Relaxed structures from a DFT study of gaseous SnF3(NH2); name: amidotrifluorotin

They can include metastable forms and fragments. An ion may have rearranged or come apart. Learned potentials proposed many of the starting structures.

The neutral form of SnF3(NH2) (3 F, 2 H, 1 N and 1 Sn atoms, singlet), relaxed in ωB97X-D3(BJ):
7
pbc="F F F"
Sn 0.516 0.04 -0.406
F 0.92 -1.716 -0.995
F -0.044 1.07 -1.895
F 2.186 0.777 0.08
N -0.82 0.053 1.049
H -1.141 -0.87 1.309
H -1.617 0.646 0.857

The cation of SnF3(NH2) (3 F, 2 H, 1 N and 1 Sn atoms, charge +1, doublet), relaxed in ωB97X-D3(BJ):
7
pbc="F F F"
Sn 0.603 -0.022 -0.732
F 0.665 -1.852 -1.042
F -0.338 1.026 -1.944
F 2.122 0.737 0.019
N -0.771 0.03 0.941
H -0.806 -0.683 1.678
H -1.475 0.764 1.08

The anion of SnF3(NH2) (3 F, 2 H, 1 N and 1 Sn atoms, charge -1, doublet), relaxed in ωB97X-D3(BJ):
7
pbc="F F F"
Sn 0.496 -0.067 -0.736
F 0.997 -2.007 -0.336
F -0.228 1.684 -1.499
F 2.179 0.698 -0.08
N -0.774 0.014 0.865
H -1.09 -0.913 1.127
H -1.58 0.592 0.66
